Relaxed structures: Fm-3m BaSe(100) on I-43d Bi4Ge3O12(100)

5 cells of BaSe(100) on 1 of Bi4Ge3O12(100), with [031] along [001]; the film is strained by +0.2% and +0.2% in the plane and +0.2% along its normal. The learned potential PET-MAD placed the film on the substrate, for up to three pairs of terminations. DFT then relaxed up to 6 Å on each side of the interface, with the rest of the substrate held and the rest of the film rigid, and the same atoms of each slab alone.

The interface (30 Ba, 28 Bi, 21 Ge, 84 O and 30 Se atoms), relaxed in r2SCAN+rVV10:
193
Lattice="10.468 0 0 0 10.468 0 0 0 51.84" pbc="T T F"
O 9.669 2.538 6.74
Ge 9.348 2.388 8.33
O 3.256 8.94 8.886
O 8.295 1.269 9.125
O 1.528 1.192 9.326
Bi 6.042 0.765 9.381
Bi 9.123 9.409 9.366
O 10.043 3.359 9.632
O 5.936 2.961 9.708
O 7.115 9.294 9.8
Ge 2.521 10.261 9.761
O 9.264 7.376 10.016
O 4.109 5.184 10.095
Bi 1.587 3.169 10.303
O 1.283 5.752 10.359
Bi 3.125 7.117 10.372
O 3.936 0.549 10.579
O 1.407 9.272 10.725
Ge 5.176 4.006 10.841
Ge 10.341 6.527 11.063
O 9.271 10.016 11.408
O 6.51 0.928 11.496
O 6.502 4.785 11.763
Bi 8.541 3.481 11.863
O 9.123 5.561 11.903
Bi 7.015 6.954 11.873
O 4.261 3.139 12.123
O 0.398 3.256 12.215
O 4.772 7.237 12.216
Ge 7.817 0.037 12.275
O 0.577 7.413 12.432
Bi 4.319 0.967 12.666
O 2.165 1.359 12.742
Bi 0.817 9.573 12.754
O 2.978 9.214 12.997
O 8.497 1.341 13.244
O 7.204 9.113 13.153
Ge 1.306 2.617 13.603
Ge 3.906 7.881 13.614
O 8.594 3.926 14.002
O 7.108 6.542 14.002
O 2.214 3.925 14.342
O 3.02 6.543 14.342
Bi 4.357 4.357 14.476
Bi 0.877 6.111 14.476
O 0.403 1.874 14.907
O 4.491 2.214 14.908
Ge 7.851 5.234 14.907
O 0.743 8.254 14.908
O 4.831 8.594 14.907
Bi 8.728 1.74 15.339
Bi 6.974 8.728 15.339
O 6.542 0.403 15.473
O 9.16 10.065 15.473
O 6.543 4.491 15.813
O 9.159 5.976 15.813
Ge 5.234 1.308 16.216
Ge 0 9.159 16.216
O 3.925 4.491 16.619
O 1.309 5.976 16.619
O 3.926 0.403 16.959
O 1.308 10.065 16.959
Bi 1.74 1.74 17.093
Bi 3.494 8.728 17.093
O 10.065 1.874 17.525
O 5.976 2.214 17.524
Ge 2.617 5.234 17.524
O 9.725 8.254 17.524
O 5.637 8.594 17.525
Bi 6.111 4.357 17.956
Bi 9.591 6.111 17.956
O 8.254 3.925 18.09
O 7.448 6.543 18.09
O 1.874 3.926 18.43
O 3.36 6.542 18.43
Ge 9.159 2.617 18.833
Ge 6.543 7.851 18.833
O 1.874 1.308 19.236
O 3.36 9.16 19.236
O 8.254 1.309 19.576
O 7.448 9.159 19.576
Bi 6.111 0.877 19.71
Bi 9.591 9.591 19.71
Ge 2.617 0 20.142
O 5.976 3.02 20.142
O 10.065 3.36 20.141
O 5.637 7.108 20.141
O 9.725 7.448 20.142
Bi 1.74 3.494 20.573
Bi 3.494 6.974 20.573
O 3.926 4.831 20.707
O 1.308 5.637 20.707
O 1.283 9.736 21.005
O 3.857 0.778 21.101
Ge 5.229 3.902 21.437
Ge 10.459 6.527 21.465
O 6.487 0.691 21.808
O 9.17 9.705 21.851
O 9.093 5.586 22.027
Bi 8.753 3.43 22.327
O 6.384 4.877 22.326
Bi 7.142 6.996 22.358
Ge 7.807 10.423 22.703
O 4.498 2.999 22.757
O 0.41 3.353 22.843
O 0.653 7.395 22.831
O 3.085 9.082 23.051
Bi 4.264 0.848 23.195
O 4.985 7.021 23.231
Bi 0.856 9.526 23.151
O 8.509 1.329 23.525
O 2.203 1.347 23.615
O 7.043 9.139 23.581
Ge 1.395 2.806 24.23
Ge 3.918 8.081 24.23
O 7.736 6.604 24.331
O 8.195 3.729 24.389
Bi 4.606 4.982 24.376
O 2.47 4.13 24.691
O 3.247 6.672 25.084
O 9.944 10.361 25.213
Ge 7.912 5.179 25.345
O 4.494 9.184 25.427
Bi 1.027 6.058 25.542
Bi 8.746 1.675 25.643
O 0.455 2.514 25.661
O 1.16 8.313 25.839
Bi 6.833 8.605 25.819
O 6.247 5.005 26.005
O 7.211 0.141 26.278
O 9.312 5.359 26.353
Ge 10.209 9.186 26.464
O 8.878 8.094 26.596
Ba 3.14 8.955 27.742
Se 1.887 5.813 28.146
Ba 0.909 2.701 28.277
Ba 5.189 4.591 28.438
Se 3.933 1.596 28.533
Se 0.029 10.021 28.619
Ba 9.063 6.546 28.653
Se 6.014 7.793 28.681
Ba 6.944 0.474 28.79
Se 8.173 3.384 28.771
Ba 3.924 1.472 31.821
Se 0.843 2.571 31.807
Se 5.003 4.632 31.82
Ba 8.169 3.559 31.938
Ba 1.898 5.71 31.873
Se 9.228 6.737 31.925
Ba 6.014 7.766 31.923
Se 2.906 8.803 31.863
Ba 10.299 9.871 31.94
Se 7.134 0.404 32.001
Ba 7.114 0.442 35.191
Se 3.973 1.489 35.191
Ba 0.833 2.535 35.191
Se 8.161 3.582 35.191
Ba 5.02 4.629 35.191
Se 1.88 5.676 35.191
Ba 9.207 6.723 35.191
Se 6.067 7.769 35.191
Ba 2.926 8.816 35.191
Se 10.254 9.863 35.191
Se 7.114 0.442 38.502
Ba 3.973 1.489 38.502
Se 0.833 2.535 38.502
Ba 8.161 3.582 38.502
Se 5.02 4.629 38.502
Ba 1.88 5.676 38.502
Se 9.207 6.723 38.502
Ba 6.067 7.769 38.502
Se 2.926 8.816 38.502
Ba 10.254 9.863 38.502
Ba 7.118 0.442 41.82
Se 3.975 1.489 41.815
Ba 0.837 2.536 41.82
Se 8.162 3.582 41.815
Ba 5.024 4.63 41.82
Se 1.881 5.676 41.815
Ba 9.211 6.723 41.82
Se 6.068 7.769 41.815
Ba 2.93 8.817 41.82
Se 10.255 9.863 41.815
Ba 3.976 1.484 45.047
Ba 8.163 3.578 45.047
Ba 1.883 5.671 45.047
Ba 6.07 7.765 45.047
Ba 10.257 9.859 45.047
Se 7.117 0.439 45.072
Se 0.837 2.532 45.072
Se 5.024 4.626 45.072
Se 9.211 6.72 45.072
Se 2.93 8.813 45.072

The strained slab of Fm-3m BaSe(100) alone (30 Ba and 30 Se atoms), relaxed in r2SCAN+rVV10:
60
Lattice="10.468 0 0 0 10.468 0 0 0 30.24" pbc="T T F"
Ba 7.119 0.419 6.921
Se 3.976 1.466 6.895
Ba 0.836 2.511 6.918
Se 8.163 3.561 6.895
Ba 5.022 4.607 6.92
Se 1.883 5.655 6.893
Ba 9.211 6.699 6.921
Se 6.069 7.748 6.895
Ba 2.932 8.795 6.919
Se 10.257 9.843 6.893
Ba 3.975 1.468 10.148
Ba 8.162 3.559 10.148
Ba 1.879 5.655 10.145
Ba 6.069 7.748 10.148
Ba 10.256 9.842 10.147
Se 7.115 0.422 10.154
Se 0.832 2.516 10.153
Se 5.02 4.609 10.154
Se 9.207 6.704 10.153
Se 2.926 8.796 10.155
Ba 7.113 0.423 13.467
Se 3.972 1.47 13.467
Ba 0.832 2.517 13.467
Se 8.159 3.564 13.467
Ba 5.019 4.611 13.467
Se 1.879 5.657 13.467
Ba 9.206 6.704 13.467
Se 6.066 7.751 13.467
Ba 2.925 8.798 13.467
Se 10.253 9.845 13.467
Se 7.113 0.423 16.778
Ba 3.972 1.47 16.778
Se 0.832 2.517 16.778
Ba 8.159 3.564 16.778
Se 5.019 4.611 16.778
Ba 1.879 5.657 16.778
Se 9.206 6.704 16.778
Ba 6.066 7.751 16.778
Se 2.925 8.798 16.778
Ba 10.253 9.845 16.778
Ba 7.117 0.424 20.096
Se 3.974 1.47 20.09
Ba 0.836 2.517 20.096
Se 8.161 3.564 20.09
Ba 5.023 4.611 20.096
Se 1.88 5.657 20.09
Ba 9.21 6.705 20.096
Se 6.067 7.751 20.09
Ba 2.929 8.798 20.096
Se 10.255 9.845 20.09
Se 7.116 0.42 23.348
Ba 3.975 1.466 23.323
Se 0.836 2.514 23.348
Ba 8.162 3.559 23.323
Se 5.023 4.607 23.348
Ba 1.882 5.653 23.323
Se 9.21 6.701 23.348
Ba 6.069 7.747 23.323
Se 2.929 8.795 23.348
Ba 10.256 9.84 23.323
